Relaxed surfaces of Sb4Te3Se3 (R3m)

Miller indices refer to the conventional cell with roughly a = 4.2 Å, c = 60.3 Å. A slab's termination, or an adsorbate's site, needn't be the most stable one. Unless it was free, the lattice is the bulk crystal's, which may come from another functional.

A (11-20) slab (16 Sb, 12 Se and 12 Te atoms), relaxed in RPBE with the first 20 atoms held:
40
Lattice="7.1994 0 0 2.3998 20.0686 0 0 0 20.5149" pbc="T T F"
Te 5.999 1.713 9.218
Se 1.2 4.633 9.218
Sb 3.6 6.138 9.218
Se 5.999 7.963 9.218
Sb 1.2 9.8 9.218
Te 3.6 11.578 9.218
Te 5.999 14.594 9.218
Sb 8.399 16.369 9.218
Se 3.6 18.178 9.218
Sb 5.999 20.019 9.218
Te 2.4 1.713 11.297
Se 4.8 4.633 11.297
Sb 7.199 6.138 11.297
Se 2.4 7.963 11.297
Sb 4.8 9.8 11.297
Te 7.199 11.578 11.297
Te 2.4 14.594 11.297
Sb 4.8 16.369 11.297
Se 7.199 18.178 11.297
Sb 2.4 20.019 11.297
Te 2.509 1.427 6.997
Te 7.293 11.304 7.034
Te 2.298 14.828 7.041
Se 4.821 4.772 7.288
Sb 4.87 9.808 7.32
Sb 4.724 16.326 7.312
Sb 2.474 20.05 7.308
Sb 7.129 6.086 7.386
Se 2.389 7.957 7.477
Se 7.194 18.175 7.495
Se 5.989 7.957 13.038
Se 3.595 18.175 13.02
Sb 3.53 6.086 13.129
Se 1.221 4.772 13.227
Sb 1.27 9.808 13.194
Sb 8.323 16.326 13.203
Sb 6.074 20.05 13.207
Te 6.109 1.427 13.518
Te 3.693 11.304 13.481
Te 5.898 14.828 13.474
